Computed properties of Cs2Au2Zn2TeSe3 (Cm)

This crystal was derived from CsAuZnSe2 (Cmme; itself a constructed crystal) by replacing 25% of the Se by Te in an ordered pattern.

Our DFT code relaxed the cell in HSE06, with our DFT code's soft PAW datasets, plane waves to 420 eV, Gaussian smearing of 0.02 eV, and energies, forces and stresses corrected to twice the k-points along each axis by r2SCAN's change. A copy was also relaxed with r2SCAN (our DFT code) and the machine-learned potential PET-MAD-S 1.6.

Computing times, on virtual CPUs of a shared AMD EPYC server
Method | k-points | One run
HSE06 (our DFT code) | 3×3×3 | 95 s on 2 CPUs
r2SCAN (our DFT code) | 5×5×4 | 2.8 min on 1 CPU
r2SCAN+D4 (our DFT code) | 5×5×4 | 69 s on 1 CPU
DSH (VASP) | 3×3×2 | not given
PET-MAD-S 1.6 | n/a | under 1 s on 1 CPU
One run is the wall time to compute the 10-atom cell from scratch, at fixed geometry with those k-points, plus any analysis of its bands, orbitals and charges, which differs between methods. One run of DSH (VASP) leaves out the run for its permittivity. Semilocal runs correct the energies, forces and stresses of HSE06 (our DFT code) for a coarse k-mesh, and a single run's time leaves them out.

Spin-orbit coupling is left out of the properties listed below, though the crystal holds Te. The HSE06 k-mesh is coarse, which can put its gap about 0.05 eV off.

Band gap (eV): HSE06 gives 2.70, r2SCAN gives 2.21
Formation energy (eV/atom): HSE06 gives −0.826, r2SCAN gives −0.842, PET-MAD-S 1.6 gives −0.847
Volume per atom (Å³): HSE06 gives 31.66, r2SCAN gives 30.81, PET-MAD-S 1.6 gives 30.75
Bulk modulus (GPa): PET-MAD-S 1.6 gives 20

In HSE06 the gap is indirect. The hybrid DSH in the program VASP disagrees on the band gap, giving 3.38 eV.

At 0 K, HSE06 finds no imaginary vibration at the zone centre. Its HSE06 energy of mixing from CsAuZnSe2 and CsAuZnTe2 in the Cmme structure is +4 meV/atom.

The crystal is monoclinic (Cm). Its primitive cell in POSCAR format:
Cs2Au2Zn2TeSe3
1.0
-0.123 3.2528 -7.1118
0.123 3.2528 7.1118
6.8454 0 0.1217
Zn Te Se Cs Au
2 1 3 2 2
Direct
0.7581 0.7537 0.007
0.2463 0.2419 0.007
0.3959 0.6041 0.7806
0.6015 0.3985 0.1966
0.0977 0.9023 0.8113
0.9076 0.0924 0.2026
0.249 0.751 0.2619
0.7386 0.2614 0.7443
0.5026 0.4974 0.4822
0.0028 0.9972 0.5064